Relaxed point defects in Sr3ZnON2 (P4/mmm)

Each is one defect in a periodic cell, named by the atoms that it adds and removes. Nearby atoms may have rearranged, and its site needn't be the most stable one. Unless it was free, the lattice is the bulk crystal's, which may come from another functional.

One O vacancy (N16O7Sr24Zn8, charge +2), loosely relaxed in r2SCAN:
55
Lattice="-7.6037 -7.6037 0 7.6037 -7.6037 0 0 -7.6037 8.9087" pbc="T T T"
Sr -0.161 -11.244 -0.001
Sr 0.017 -7.585 0.003
Sr 0.025 -3.822 0.001
Sr -0.164 -0.163 0.001
Sr -1.902 -13.309 2.454
Sr -5.708 -9.504 2.453
Sr -1.901 -9.503 2.505
Sr 1.896 -9.509 2.455
Sr 5.698 -9.504 2.504
Sr -1.906 -5.706 2.456
Sr 1.898 -5.701 2.451
N 0.013 -15.188 2.584
N 0.012 -11.429 2.581
N 3.776 -11.427 2.584
N -3.83 -7.586 2.585
Sr 1.9 -13.308 2.699
N -3.799 -11.397 2.653
N -0.011 -7.61 2.651
N 3.801 -7.611 2.654
N -0.015 -3.795 2.651
Zn 0.003 -15.207 4.428
Zn 0.001 -11.411 4.425
Zn 3.801 -11.409 4.428
Zn -3.806 -7.604 4.429
Zn 0 -19.013 4.478
Zn -3.807 -15.205 4.48
Zn -3.806 -11.406 4.479
Zn 0.001 -7.601 4.478
Sr -5.703 -13.308 6.208
N 0.024 -19.032 6.322
N -3.817 -15.188 6.325
N -0.002 -15.214 6.255
N 3.812 -15.218 6.256
N -3.818 -11.427 6.324
N -0.003 -11.402 6.252
N 3.815 -11.398 6.256
N 0.024 -7.584 6.322
Sr -1.898 -17.107 6.399
Sr 5.704 -13.309 6.449
Sr -1.899 -9.507 6.399
Sr 1.902 -17.114 6.451
Sr -1.906 -13.309 6.451
Sr 1.906 -13.305 6.454
Sr 1.902 -9.503 6.451
O -1.881 -20.909 8.906
O -5.7 -17.094 8.906
O -1.906 -17.114 8.906
O 1.905 -17.121 8.907
Sr -3.639 -15.367 8.907
Sr 3.78 -15.184 8.908
O -1.913 -13.306 8.908
O 1.897 -13.312 8.907
Sr 3.772 -11.433 8.906
Sr -3.643 -11.245 8.906
O -1.902 -9.507 8.906

One O vacancy (N16O7Sr24Zn8, charge +1, atomic moments summing to 0.2 μB), relaxed in r2SCAN:
55
Lattice="-7.6037 -7.6037 0 7.6037 -7.6037 0 0 -7.6037 8.9087" pbc="T T T"
Sr -0.114 -11.29 0.001
Sr -3.686 -7.719 -0.001
Sr 7.486 -7.721 0.002
Sr 0.016 -7.587 0.002
Sr 3.784 -7.585 0.001
Sr 0.019 -3.819 0.002
Sr 3.78 -3.823 0
Sr -3.689 -3.689 -0.001
Sr -5.707 -9.503 2.45
Sr -1.903 -13.308 2.451
Sr 1.899 -13.307 2.54
Sr -1.904 -9.505 2.483
Sr 1.897 -9.508 2.45
Sr 5.699 -9.505 2.483
Sr -1.907 -5.704 2.451
Sr 1.897 -5.703 2.457
N 0.004 -15.198 2.603
N -3.804 -11.402 2.639
N 0.003 -11.418 2.602
N 3.787 -11.415 2.606
N -3.818 -7.596 2.606
N -0.008 -7.607 2.637
N 3.799 -7.608 2.64
N -0.009 -3.799 2.636
Zn 0.004 -15.205 4.44
Zn 0.002 -11.411 4.439
Zn 3.798 -11.41 4.443
Zn -3.807 -7.602 4.443
Zn 0.002 -19.014 4.465
Zn -3.808 -15.205 4.469
Zn -3.807 -11.41 4.468
Zn 0.003 -7.601 4.466
N 0.013 -19.02 6.302
N -3.808 -15.198 6.306
N 0.002 -15.212 6.269
N 3.808 -15.213 6.273
N -3.807 -11.416 6.305
N 0 -11.405 6.268
N 3.81 -11.403 6.273
N 0.014 -7.596 6.303
Sr -1.899 -17.109 6.419
Sr -5.701 -13.307 6.361
Sr 1.905 -13.307 6.444
Sr -1.898 -9.506 6.419
Sr 1.903 -17.114 6.452
Sr -1.903 -13.309 6.452
Sr 5.706 -13.309 6.451
Sr 1.903 -9.504 6.452
O -1.903 -17.111 8.905
O 1.902 -17.105 8.905
O -1.896 -13.306 8.905
O 1.898 -13.309 8.905
O 5.7 -13.306 8.905
O -1.903 -9.507 8.905
O 1.902 -9.507 8.905

One N vacancy (N15O8Sr24Zn8, charge +1), relaxed in r2SCAN:
55
Lattice="-7.6037 -7.6037 0 7.6037 -7.6037 0 0 -7.6037 8.9087" pbc="T T T"
O -1.876 -13.333 0.019
O 1.873 -13.331 0.018
O -5.731 -9.48 0.017
O -1.909 -9.508 0.008
O 1.905 -9.512 0.01
O 5.729 -9.48 0.019
Sr -0.003 -7.606 0.01
O -1.907 -5.702 0.008
O 1.904 -5.7 0.009
Sr -1.984 -13.232 2.459
Sr 1.975 -13.23 2.459
Sr -5.63 -9.582 2.456
Sr 5.619 -9.58 2.458
Sr -1.891 -9.494 2.454
Sr 1.885 -9.493 2.454
Sr -1.894 -5.714 2.453
Sr 1.886 -5.713 2.453
N -0.007 -11.457 2.621
N -3.807 -11.405 2.637
N 3.795 -11.406 2.637
N -3.86 -7.605 2.618
N 3.839 -7.603 2.621
N -0.008 -3.752 2.623
N -0.007 -7.602 2.658
Zn -0.003 -15.21 4.393
Zn -0.001 -18.976 4.457
Zn -3.77 -15.208 4.455
Zn 3.77 -15.208 4.453
Zn -3.803 -11.406 4.475
Zn -0.001 -11.44 4.455
Zn 3.801 -11.406 4.475
Zn -0.001 -7.602 4.484
N 0.007 -15.209 6.248
N 0.006 -19.015 6.285
N -3.799 -15.208 6.282
N 3.812 -15.208 6.281
N -3.799 -11.408 6.297
N 0.006 -11.401 6.283
N 3.807 -11.406 6.297
N 0.002 -7.605 6.312
Sr -5.694 -13.303 6.445
Sr 5.699 -13.301 6.446
Sr -1.906 -9.514 6.446
Sr 1.912 -9.511 6.444
Sr -1.887 -17.099 6.457
Sr 1.893 -17.098 6.458
Sr -1.888 -13.316 6.456
Sr 1.895 -13.317 6.458
Sr 0.006 -7.604 8.78
Sr -0.002 -19.016 8.907
Sr -3.811 -15.208 8.906
Sr 3.812 -15.209 8.906
Sr -3.799 -11.405 8.89
Sr 0 -11.4 8.907
Sr 3.8 -11.407 8.89

One Sr vacancy (N16O8Sr23Zn8, charge -2), relaxed in r2SCAN:
55
Lattice="-7.6037 -7.6037 0 7.6037 -7.6037 0 0 -7.6037 8.9087" pbc="T T T"
Sr -1.854 -13.363 2.382
Sr 1.843 -13.365 2.379
Sr -5.765 -9.452 2.38
Sr -1.917 -9.521 2.425
Sr 1.908 -9.522 2.425
Sr 5.75 -9.451 2.382
Sr -1.92 -5.696 2.427
Sr 1.906 -5.69 2.426
N -0.007 -7.609 2.487
N -3.812 -11.406 2.625
N -0.007 -11.416 2.613
N 3.793 -11.41 2.625
N -3.814 -7.609 2.613
N 3.796 -7.606 2.613
N -0.011 -3.8 2.613
N -0.011 -15.207 2.813
Zn -0.002 -7.612 4.303
Zn -3.805 -11.407 4.447
Zn -0.004 -11.41 4.446
Zn 3.8 -11.41 4.447
Zn -3.806 -7.608 4.446
Zn 3.798 -7.608 4.446
Zn -0.004 -3.806 4.446
Zn 0.001 -15.201 4.6
N 0.008 -7.608 6.09
N 0.003 -19.017 6.281
N -3.803 -15.212 6.28
N 3.808 -15.209 6.281
N -3.796 -11.407 6.27
N 0 -11.403 6.28
N 3.81 -11.409 6.27
N 0.006 -15.205 6.417
Sr -1.909 -17.122 6.472
Sr 1.914 -17.124 6.472
Sr -5.754 -13.364 6.515
Sr 5.759 -13.366 6.518
Sr -1.915 -13.298 6.473
Sr 1.916 -13.291 6.473
Sr -1.846 -9.451 6.518
Sr 1.849 -9.456 6.516
Sr -0.001 -19.079 8.904
O -1.904 -17.112 8.903
O 1.898 -17.107 8.903
Sr -3.87 -15.207 8.903
Sr -0.006 -15.212 8.906
Sr 3.872 -15.211 8.904
O -1.899 -13.306 8.904
O 1.898 -13.316 8.904
O -5.551 -13.156 8.903
O 5.547 -13.154 8.903
Sr -3.806 -11.409 8.904
Sr 3.797 -11.411 8.904
Sr 0.003 -11.339 8.903
O -2.057 -9.665 8.903
O 2.057 -9.658 8.904

One Zn vacancy (N16O8Sr24Zn7, charge -2), relaxed in r2SCAN:
55
Lattice="-7.6037 -7.6037 0 7.6037 -7.6037 0 0 -7.6037 8.9087" pbc="T T T"
Sr -3.8 -11.403 0.001
Sr 0.004 -11.405 0
O -1.932 -9.54 0.034
O 1.939 -9.54 0.036
Sr -3.799 -7.604 0
Sr 3.804 -7.601 0
O -1.934 -5.669 0.035
O 1.937 -5.667 0.037
Sr -3.804 -3.809 0.001
Sr 0 -3.801 0
Sr 0.011 -7.604 0.088
N -0.002 -15.205 2.279
Sr -1.816 -13.401 2.45
Sr 1.81 -13.392 2.453
Sr -1.928 -9.526 2.457
Sr 1.916 -9.53 2.458
Sr -5.798 -9.417 2.452
Sr 5.794 -9.41 2.45
Sr -1.929 -5.682 2.458
Sr 1.92 -5.681 2.459
N -3.81 -11.408 2.629
N -0.009 -11.401 2.626
N 3.797 -11.401 2.629
N -3.805 -7.605 2.627
N -0.017 -7.604 2.641
N 3.784 -7.607 2.623
N -0.008 -3.81 2.625
Zn -3.8 -11.406 4.455
Zn 0.001 -11.393 4.455
Zn 3.804 -11.406 4.456
Zn -3.785 -7.605 4.456
Zn 0.002 -7.604 4.455
Zn 3.787 -7.605 4.452
Zn 0.001 -3.816 4.454
N 0.009 -19.016 6.283
N -3.798 -15.207 6.281
N 3.821 -15.208 6.286
N -3.791 -11.403 6.282
N 0.011 -11.399 6.284
N 3.811 -11.41 6.282
N 0.02 -7.603 6.267
Sr -1.915 -9.528 6.45
Sr -1.807 -17.021 6.457
Sr 1.815 -17.017 6.459
Sr -1.804 -13.396 6.458
Sr 1.814 -13.402 6.459
Sr -5.674 -13.284 6.453
Sr 5.687 -13.284 6.451
Sr 1.931 -9.526 6.452
N 0.005 -15.21 6.631
Sr -0.011 -7.608 8.82
O -5.67 -13.276 8.876
O 5.67 -13.27 8.873
O -1.939 -9.543 8.872
O 1.937 -9.539 8.875

One Zn vacancy (N16O8Sr24Zn7, charge -1, atomic moments summing to 0.8 μB), relaxed in r2SCAN:
55
Lattice="-7.6037 -7.6037 0 7.6037 -7.6037 0 0 -7.6037 8.9087" pbc="T T T"
Sr 0.005 -11.405 0.001
O -1.919 -9.529 0.012
O 1.922 -9.521 0.012
Sr -3.799 -7.605 0
Sr 0.006 -7.604 0.049
Sr 3.805 -7.601 0.002
O -1.919 -5.68 0.012
O 1.92 -5.686 0.013
Sr -3.804 -3.806 0.001
Sr 0.001 -3.8 0.001
Sr 3.8 -3.801 0
N 0.004 -15.206 2.353
Sr -1.857 -13.36 2.464
Sr 1.853 -13.351 2.464
Sr -5.754 -9.459 2.464
Sr -1.913 -9.514 2.453
Sr 1.906 -9.519 2.454
Sr 5.752 -9.453 2.464
Sr -1.916 -5.694 2.453
Sr 1.91 -5.692 2.455
N -3.805 -11.408 2.627
N -0.007 -11.405 2.628
N 3.8 -11.401 2.628
N -3.804 -7.605 2.626
N -0.009 -7.603 2.637
N 3.791 -7.607 2.627
N -0.006 -3.807 2.626
Zn -3.8 -11.406 4.456
Zn 0.001 -11.393 4.456
Zn 3.804 -11.406 4.456
Zn -3.783 -7.605 4.454
Zn 0.002 -7.604 4.456
Zn 3.785 -7.605 4.455
Zn 0 -3.817 4.454
N 0.006 -19.012 6.282
N -3.8 -15.206 6.283
N 3.814 -15.209 6.283
N -3.795 -11.403 6.284
N 0.008 -11.403 6.284
N 3.808 -11.41 6.284
N 0.013 -7.604 6.276
Sr -1.851 -17.06 6.444
Sr 1.857 -17.06 6.441
Sr -1.849 -13.355 6.444
Sr 1.857 -13.358 6.442
Sr -5.687 -13.295 6.455
Sr 5.697 -13.296 6.452
Sr -1.906 -9.517 6.454
Sr 1.919 -9.516 6.456
N 0 -15.209 6.559
O -5.684 -13.289 8.896
O 5.686 -13.286 8.894
O -1.923 -9.525 8.895
O 1.922 -9.525 8.896
Sr -0.009 -7.607 8.865

One interstitial O atom (N16O9Sr24Zn8, charge -2), relaxed in r2SCAN:
57
Lattice="-7.6037 -7.6037 0 7.6037 -7.6037 0 0 -7.6037 8.9087" pbc="T T T"
Sr -3.787 -7.599 0.002
Sr 7.588 -7.606 0.004
Sr -1.92 -13.311 2.432
Sr -1.893 -9.5 2.435
Sr 1.894 -9.51 2.42
Sr 5.683 -9.497 2.431
Sr -1.893 -5.704 2.434
Sr 1.893 -5.694 2.421
N -0.227 -15.206 2.511
Sr 1.897 -13.445 2.535
Sr -5.706 -9.367 2.534
N -3.588 -7.602 2.496
N -3.835 -11.386 2.613
N 0.014 -11.425 2.602
N 3.768 -11.422 2.614
N 0.034 -7.602 2.617
N 3.745 -7.602 2.6
N 0.014 -3.781 2.602
Zn -0.08 -15.206 4.444
O 1.901 -15.219 4.438
Zn -7.589 -11.394 4.431
Zn -3.824 -11.39 4.439
Zn 0.013 -11.417 4.43
Zn 3.779 -11.415 4.44
Zn -3.722 -7.604 4.431
Zn 0.036 -7.601 4.445
Zn 3.769 -7.603 4.431
N 0.029 -18.991 6.257
Sr 1.9 -16.971 6.337
N -3.838 -15.208 6.259
Sr 1.903 -13.443 6.339
N -3.821 -11.381 6.268
N 0.028 -11.424 6.256
N 3.782 -11.422 6.269
N 0.054 -7.6 6.276
Sr -1.911 -17.104 6.439
N -0.215 -15.203 6.379
N 4.026 -15.206 6.365
Sr -1.916 -13.307 6.437
Sr 5.716 -13.311 6.439
Sr -1.883 -9.497 6.442
Sr -5.695 -13.297 6.454
Sr 1.903 -9.51 6.452
O -1.901 -20.849 8.89
Sr 0.017 -19.003 8.892
Sr 3.781 -19.012 8.89
O -1.904 -17.156 8.891
O -5.705 -17.091 8.901
O 1.904 -17.09 8.878
Sr -0.019 -15.208 8.874
Sr 3.813 -15.203 8.873
O -5.711 -13.32 8.905
O -1.9 -13.254 8.89
O 1.899 -13.32 8.878
Sr 0.016 -11.402 8.892
Sr 3.781 -11.403 8.891
O -1.906 -9.561 8.891

One interstitial N atom (N17O8Sr24Zn8, charge +1), loosely relaxed in r2SCAN:
57
Lattice="-7.6037 -7.6037 0 7.6037 -7.6037 0 0 -7.6037 8.9087" pbc="T T T"
O -1.894 -13.318 0.009
O -5.719 -9.484 0.011
O -1.913 -9.515 0.049
O 1.926 -9.503 0.027
Sr 0.004 -7.61 0.023
O -1.894 -5.687 0.02
O 1.895 -5.719 0.001
Sr -1.969 -13.197 2.436
Sr 2.128 -13.077 2.357
Sr 5.559 -9.667 2.392
Sr -5.627 -9.577 2.435
Sr -1.894 -9.489 2.458
Sr 1.892 -9.466 2.462
Sr -1.862 -5.711 2.462
Sr 1.896 -5.707 2.45
N 0.365 -14.585 2.587
N -3.809 -11.394 2.608
N 0.008 -11.392 2.597
N -3.863 -7.588 2.603
N 3.882 -7.578 2.614
N 0.019 -3.777 2.605
N -0.314 -15.62 2.68
N 3.83 -11.367 2.69
N 0.005 -7.591 2.652
Zn -0.009 -18.95 4.446
Zn -3.728 -15.225 4.448
Zn 3.758 -15.202 4.436
Zn -3.798 -11.398 4.441
Zn 0.013 -11.421 4.43
Zn 3.81 -11.396 4.517
Zn 0.006 -7.598 4.481
Zn -0.275 -15.607 4.635
N -0.008 -19.014 6.276
N -3.79 -15.23 6.272
N 3.792 -15.22 6.258
N -3.788 -11.406 6.259
N 0 -11.424 6.254
N 3.783 -11.432 6.336
N 0.008 -7.603 6.306
N -0.003 -15.218 6.365
Sr -5.692 -13.307 6.411
Sr 1.877 -13.333 6.424
Sr -1.89 -9.501 6.415
Sr -1.957 -17.176 6.545
Sr 1.917 -17.133 6.494
Sr -1.902 -13.312 6.477
Sr 5.701 -13.322 6.453
Sr 1.894 -9.512 6.456
O -5.624 -13.242 8.83
Sr -3.776 -11.396 8.818
O -1.917 -9.526 8.848
Sr 0.02 -19.028 8.9
Sr -3.818 -15.192 8.893
Sr 3.824 -15.201 8.886
Sr 0.012 -11.396 8.884
Sr 3.776 -11.431 8.891
Sr -0.015 -7.618 8.872

One interstitial N atom (N17O8Sr24Zn8, charge +3), loosely relaxed in r2SCAN:
57
Lattice="-7.6037 -7.6037 0 7.6037 -7.6037 0 0 -7.6037 8.9087" pbc="T T T"
O -1.851 -13.351 0.032
O -1.95 -9.464 0.031
O 5.751 -9.462 0.033
Sr -0.046 -7.604 0.023
Sr 3.849 -7.604 0.024
O -1.95 -5.744 0.031
O 1.897 -9.462 0.056
O 1.897 -5.747 0.056
N -5.697 -7.605 2.036
Sr 1.897 -12.771 2.383
Sr -5.706 -10.044 2.382
Sr -1.921 -13.268 2.457
Sr -1.894 -9.544 2.455
Sr 5.685 -9.546 2.457
Sr 1.898 -9.393 2.472
Sr 1.898 -5.817 2.472
Sr -1.894 -5.665 2.455
N 0.72 -15.211 2.624
N -3.723 -11.489 2.65
N 3.881 -11.324 2.648
N -4.508 -7.605 2.629
N -0.103 -7.604 2.65
N -0.09 -11.326 2.651
N 3.894 -7.605 2.655
N -0.089 -3.884 2.653
Zn -3.772 -15.208 4.485
Zn 0.419 -15.212 4.501
Zn 3.389 -15.211 4.505
Zn -3.746 -11.432 4.483
Zn -0.064 -11.382 4.484
Zn 3.86 -11.382 4.482
Zn 7.544 -11.432 4.485
Zn -0.04 -7.605 4.481
N -0.004 -15.209 6.222
N 3.803 -15.209 6.228
N -0.023 -18.988 6.298
N -3.82 -15.208 6.306
N -3.777 -11.384 6.296
N -0.024 -11.429 6.296
N 3.826 -11.43 6.294
N 0.014 -7.605 6.303
Sr -5.702 -13.273 6.435
Sr 1.902 -9.54 6.437
Sr 1.903 -17.195 6.545
Sr -1.922 -17.091 6.467
Sr -1.921 -13.327 6.467
Sr 5.72 -13.326 6.467
Sr 1.902 -13.224 6.545
Sr -1.884 -9.487 6.467
Sr -7.515 -15.209 8.847
Sr -3.887 -15.208 8.846
O 1.9 -20.706 8.871
Sr -0.036 -18.98 8.861
Sr -3.769 -11.381 8.861
Sr -0.036 -11.434 8.861
Sr 3.835 -11.434 8.859
O 1.902 -9.71 8.872

One interstitial N atom (N17O8Sr24Zn8, charge -1), loosely relaxed in r2SCAN:
57
Lattice="-7.6037 -7.6037 0 7.6037 -7.6037 0 0 -7.6037 8.9087" pbc="T T T"
Sr -3.824 -11.37 0.002
Sr -0.013 -11.422 0.006
Sr 3.792 -11.424 0.015
O -1.954 -9.519 0.04
Sr -3.834 -7.592 0.005
Sr 3.816 -7.588 0.004
O -1.943 -5.669 0.033
Sr -0.02 -3.764 0.004
O 1.934 -9.543 0.077
Sr -0.012 -7.591 0.124
O 1.919 -5.644 0.065
N -0.072 -15.183 2.016
Sr -1.939 -13.285 2.404
Sr 1.813 -13.333 2.448
Sr 5.689 -9.466 2.423
Sr -5.786 -9.447 2.449
Sr -1.948 -9.487 2.468
Sr 1.883 -9.513 2.476
Sr -1.945 -5.688 2.471
Sr 1.877 -5.67 2.473
N -3.854 -11.368 2.617
N -0.048 -11.398 2.61
N 3.762 -11.406 2.618
N -3.869 -7.586 2.624
N -0.036 -7.59 2.61
N 3.772 -7.584 2.606
N -0.045 -3.77 2.618
N -0.308 -15.114 3.285
Zn -3.785 -15.195 4.437
Zn -3.825 -11.393 4.444
Zn -0.011 -11.443 4.446
Zn 3.779 -11.397 4.444
Zn -0.011 -7.598 4.407
Zn -0.013 -18.942 4.457
Zn 3.678 -15.202 4.47
Zn 0.342 -15.294 4.913
N 0.011 -7.597 6.199
N 0.007 -19.01 6.294
N -3.785 -15.2 6.267
N 3.813 -15.206 6.308
N -3.783 -11.42 6.27
N 0.01 -11.402 6.281
N 3.808 -11.386 6.27
Sr -5.687 -13.286 6.416
Sr 5.679 -13.282 6.405
Sr -1.92 -9.518 6.409
Sr 1.919 -9.511 6.411
Sr -1.873 -17.078 6.494
Sr -1.861 -13.334 6.478
Sr 1.913 -13.282 6.541
Sr 1.934 -17.148 6.565
N 0.021 -15.209 6.682
Sr -0.014 -7.607 8.653
O -5.689 -13.283 8.849
O 5.64 -13.238 8.832
O -1.953 -9.541 8.837
O 1.902 -9.502 8.848

One interstitial N atom (N17O8Sr24Zn8, charge -3), relaxed in r2SCAN:
57
Lattice="-7.6037 -7.6037 0 7.6037 -7.6037 0 0 -7.6037 8.9087" pbc="T T T"
Sr -0.022 -15.186 0.01
O 1.899 -9.469 0.01
Sr -3.771 -7.585 0.004
O 1.9 -5.705 0.014
Sr -1.913 -13.302 2.448
Sr 1.896 -9.496 2.444
Sr 5.683 -9.477 2.449
Sr 1.892 -5.673 2.447
N -0.271 -15.196 2.477
Sr -1.896 -9.477 2.456
Sr -5.707 -9.328 2.548
N -3.549 -7.588 2.465
Sr -1.895 -5.697 2.454
Sr 1.893 -13.445 2.551
N -3.827 -11.375 2.635
N 0.01 -11.403 2.611
N 3.772 -11.405 2.637
N 0.041 -7.587 2.638
N 3.735 -7.585 2.607
N 0.007 -3.769 2.614
Zn 0.011 -18.969 4.442
Zn 0.02 -11.406 4.439
Zn -3.776 -7.586 4.445
Zn 3.77 -7.588 4.438
Zn -0.029 -15.194 4.458
N 1.899 -15.175 4.452
Zn -3.815 -11.367 4.461
Zn 3.776 -11.407 4.464
Zn 0.027 -7.587 4.466
N 0.023 -18.977 6.268
N -3.846 -15.191 6.266
N -3.812 -11.374 6.289
N 0.025 -11.403 6.266
N 3.787 -11.402 6.292
N 0.061 -7.585 6.297
Sr -1.91 -17.082 6.447
Sr 1.904 -16.932 6.354
N -0.256 -15.191 6.439
N 4.069 -15.193 6.428
Sr 1.905 -13.444 6.354
Sr -1.91 -13.3 6.448
Sr -5.698 -13.278 6.458
Sr 5.71 -13.3 6.455
Sr -1.888 -9.477 6.455
Sr 1.902 -9.495 6.46
O -1.903 -20.808 8.906
Sr 0.023 -18.99 8.903
Sr 3.776 -18.989 8.906
O -1.902 -17.16 8.906
O -5.708 -17.072 8.892
Sr -0.036 -15.187 8.9
Sr 3.82 -15.188 8.895
O -5.706 -13.308 8.891
O -1.904 -13.223 8.905
Sr 0.023 -11.388 8.905
Sr 3.774 -11.385 8.908
O -1.903 -9.576 8.906

One interstitial N atom (N17O8Sr24Zn8, charge +2, atomic moments summing to 0.6 μB), loosely relaxed in r2SCAN:
57
Lattice="-7.6037 -7.6037 0 7.6037 -7.6037 0 0 -7.6037 8.9087" pbc="T T T"
O -1.845 -13.357 0.034
O -1.962 -9.458 0.03
O 1.895 -9.467 0.05
O 5.764 -9.459 0.034
Sr -0.039 -7.603 0.016
Sr 3.845 -7.61 0.018
O -1.964 -5.751 0.031
O 1.9 -5.745 0.051
N -5.689 -7.605 2.035
Sr 1.897 -12.816 2.383
Sr -5.707 -9.999 2.383
Sr -1.898 -13.27 2.462
Sr -1.915 -9.543 2.458
Sr 5.702 -9.543 2.461
Sr 1.896 -9.402 2.468
Sr 1.892 -5.806 2.469
Sr -1.914 -5.668 2.459
N -3.73 -11.505 2.636
N -0.083 -11.311 2.641
N 3.873 -11.311 2.636
N -0.113 -7.606 2.648
N -0.084 -3.897 2.641
N 0.709 -15.209 2.659
N -4.482 -7.605 2.662
N 3.9 -7.603 2.657
Zn -3.773 -15.207 4.485
Zn 0.42 -15.208 4.52
Zn 3.396 -15.205 4.525
Zn -3.747 -11.431 4.473
Zn -0.061 -11.38 4.476
Zn 3.857 -11.384 4.472
Zn 7.545 -11.433 4.477
Zn -0.043 -7.607 4.478
N -0.022 -18.992 6.292
N -3.821 -15.209 6.309
N -0.008 -15.208 6.261
N 3.804 -15.206 6.271
N -3.778 -11.387 6.288
N -0.025 -11.425 6.291
N 3.827 -11.428 6.288
N 0.016 -7.607 6.302
Sr -5.702 -13.275 6.42
Sr 1.903 -9.54 6.421
Sr 1.903 -17.179 6.53
Sr -1.915 -17.089 6.465
Sr -1.916 -13.329 6.465
Sr 5.718 -13.331 6.467
Sr 1.901 -13.236 6.532
Sr -1.889 -9.482 6.468
O 1.898 -20.688 8.842
O 1.895 -9.727 8.841
Sr -0.042 -18.977 8.866
Sr -7.482 -15.206 8.866
Sr -3.919 -15.209 8.863
Sr -3.765 -11.375 8.866
Sr -0.04 -11.443 8.867
Sr 3.836 -11.435 8.866

One interstitial N atom (N17O8Sr24Zn8, charge -2, atomic moments summing to 0.7 μB), relaxed in r2SCAN:
57
Lattice="-7.6037 -7.6037 0 7.6037 -7.6037 0 0 -7.6037 8.9087" pbc="T T T"
Sr -0.004 -15.194 0.015
Sr 3.782 -11.387 0.002
O 1.908 -9.473 0.004
Sr -0.034 -7.589 0.005
O 1.9 -5.698 0.005
Sr 3.782 -3.79 0.002
Sr -1.878 -9.483 2.443
Sr 1.9 -9.491 2.444
N -3.55 -7.59 2.436
Sr -1.887 -5.69 2.444
Sr 1.907 -5.681 2.445
Sr 1.926 -13.39 2.522
Sr -1.907 -13.302 2.451
Sr 5.705 -9.474 2.451
Sr -5.686 -9.387 2.521
N -0.158 -15.187 2.591
N -3.803 -11.382 2.646
N 0.027 -11.414 2.601
N 3.799 -11.386 2.649
N 3.777 -7.59 2.586
N 0.026 -3.765 2.604
N 0.051 -7.584 2.661
Zn 0.008 -18.979 4.434
Zn 0.009 -11.403 4.43
Zn -3.762 -7.59 4.369
Zn 3.78 -7.59 4.42
Zn -0.046 -15.19 4.536
N 1.898 -15.19 4.452
Zn -3.811 -11.372 4.472
Zn 3.789 -11.397 4.475
Zn 0.014 -7.587 4.484
N -3.858 -15.19 6.243
N -0.002 -18.989 6.26
N 3.954 -15.19 6.314
N -3.831 -11.365 6.301
N -0.002 -11.391 6.256
N 3.772 -11.409 6.304
N 0.02 -7.586 6.319
Sr 1.876 -16.991 6.38
Sr 1.877 -13.389 6.381
Sr 5.7 -13.302 6.45
Sr -1.923 -17.086 6.458
N -0.256 -15.189 6.47
Sr -5.709 -13.284 6.456
Sr -1.924 -13.293 6.458
Sr -1.903 -9.474 6.451
Sr 1.894 -9.491 6.458
O -1.9 -20.865 8.904
O 1.891 -20.906 8.896
Sr 0.017 -18.99 8.902
O -1.906 -17.171 8.905
O -5.707 -17.076 8.897
Sr -3.772 -15.185 8.9
Sr 3.802 -15.185 8.89
O -1.9 -13.208 8.905
Sr 0.017 -11.379 8.903
O -1.906 -9.514 8.905

One interstitial Sr atom (N16O8Sr25Zn8, charge +2), loosely relaxed in r2SCAN:
57
Lattice="-7.6037 -7.6037 0 7.6037 -7.6037 0 0 -7.6037 8.9087" pbc="T T T"
Sr 0.009 -11.377 0.026
Sr 3.796 -11.385 0.025
O 1.9 -9.464 0.025
Sr 0.111 -7.609 0.008
Sr 3.686 -7.603 0.01
O 1.893 -5.747 0.025
Sr 0.006 -3.825 0.029
Sr 3.794 -3.832 0.025
O 1.902 -13.109 0.123
O 1.906 -2.103 0.122
Sr -5.699 -7.604 1.145
Sr -1.911 -13.306 2.465
Sr -1.901 -9.504 2.465
Sr 5.696 -9.507 2.464
Sr 1.894 -9.426 2.495
Sr 1.896 -5.784 2.494
Sr -1.905 -5.704 2.465
N -0.005 -15.207 2.562
N -3.817 -7.607 2.591
Sr 1.898 -12.896 2.724
N -3.78 -11.486 2.686
N -0.036 -11.328 2.696
N 3.824 -11.326 2.688
Sr -5.709 -9.918 2.726
N -0.025 -7.603 2.656
N 3.815 -7.605 2.662
N -0.036 -3.884 2.693
Zn 0.047 -15.206 4.399
Zn 3.756 -15.209 4.429
Zn -3.793 -15.206 4.492
Zn -3.76 -11.512 4.513
Zn -0.043 -11.304 4.523
Zn 3.84 -11.304 4.516
Zn -0.013 -7.601 4.488
Zn -0.044 -3.909 4.52
N 0.032 -15.207 6.224
N 0.005 -19.044 6.334
N -3.76 -15.21 6.323
N 3.779 -15.21 6.254
N -3.801 -11.438 6.327
N 0.005 -11.376 6.337
N 3.803 -11.374 6.329
N -0.034 -7.604 6.319
Sr -1.823 -17.153 6.397
Sr -1.826 -13.264 6.399
Sr 5.628 -13.266 6.402
Sr -1.972 -9.548 6.403
Sr 1.902 -17.137 6.482
Sr -5.699 -13.32 6.544
Sr 1.906 -13.28 6.483
Sr 1.902 -9.494 6.543
Sr -3.215 -15.206 8.701
Sr 7.013 -15.21 8.713
O -1.786 -17.119 8.888
O 5.58 -17.118 8.891
O -1.781 -13.299 8.889
O 5.585 -13.299 8.89
